Relaxed point defects in Zr2Ta2C3 (C2/m)

Each is one defect in a periodic cell, named by the atoms that it adds and removes. Nearby atoms may have rearranged, and its site needn't be the most stable one. Unless it was free, the lattice is the bulk crystal's, which may come from another functional.

One interstitial P atom (C30PTa20Zr20), relaxed in r2SCAN with the lattice free:
71
Lattice="-4.1248 -8.1457 -5.4237 4.1248 -8.1457 5.4236 -10.9567 0 -0.0295" pbc="T T T"
C -4.135 -8.147 -5.413
Zr -11.215 -8.147 -4.914
C -12.744 -9.775 -4.092
C -12.744 -6.52 -4.092
C -7.242 -8.147 -4.04
Ta -8.59 -9.748 -3.522
Ta -3.114 -8.147 -3.523
Ta -8.59 -6.547 -3.522
P -10.285 -8.147 -2.736
Ta -12.005 -13.018 -1.942
Ta -6.532 -11.39 -1.944
Ta -11.98 -9.748 -1.95
Ta -6.499 -8.147 -1.919
Ta -11.98 -6.547 -1.95
Ta -6.532 -4.905 -1.944
Ta -12.005 -3.276 -1.941
C -7.863 -13.025 -1.423
C -2.391 -11.425 -1.399
C -7.826 -9.775 -1.38
C -2.371 -8.147 -1.402
C -7.826 -6.52 -1.38
C -2.391 -4.869 -1.399
C -7.863 -3.269 -1.423
Zr -9.486 -14.651 -0.82
Zr -3.972 -9.783 -0.771
Zr -3.972 -6.511 -0.771
Zr -9.486 -1.643 -0.82
Zr -3.984 -13.039 -0.747
Zr -9.449 -11.409 -0.741
Zr -9.449 -4.886 -0.741
Zr -3.984 -3.256 -0.747
Zr -9.355 -8.147 -0.557
C -5.487 -14.662 -0.064
C -5.487 -1.632 -0.064
C -0.008 -13.029 0.007
C -5.48 -11.411 -0.025
C -0.001 -9.778 0.045
C -5.479 -8.147 -0.029
C -0.001 -6.517 0.045
C -5.48 -4.883 -0.025
C -0.008 -3.266 0.007
Zr -6.996 -13.031 0.693
Zr -1.505 -11.401 0.728
Zr -1.505 -4.893 0.728
Zr -6.996 -3.263 0.693
Zr -1.517 -14.657 0.752
Zr -6.959 -9.789 0.772
Zr -1.504 -8.147 0.751
Zr -6.959 -6.505 0.772
Zr -1.517 -1.638 0.752
C -3.098 -13.015 1.38
C -8.582 -11.415 1.375
C -3.106 -9.783 1.351
C -3.106 -6.511 1.351
C -8.582 -4.879 1.375
C -3.098 -3.279 1.38
C -8.545 -8.147 1.476
Ta 1.043 -13.05 1.925
Ta -4.44 -11.422 1.893
Ta -4.439 -8.147 1.857
Ta -4.44 -4.873 1.893
Ta 1.043 -3.244 1.925
Ta 1.049 -9.793 1.969
Ta 1.049 -6.502 1.969
Ta -2.413 -9.793 3.436
Ta -2.413 -6.502 3.436
Ta -7.881 -8.147 3.518
C -3.776 -8.147 3.9
C 1.743 -9.783 4.054
C 1.743 -6.512 4.054
Zr 0.141 -8.147 4.654
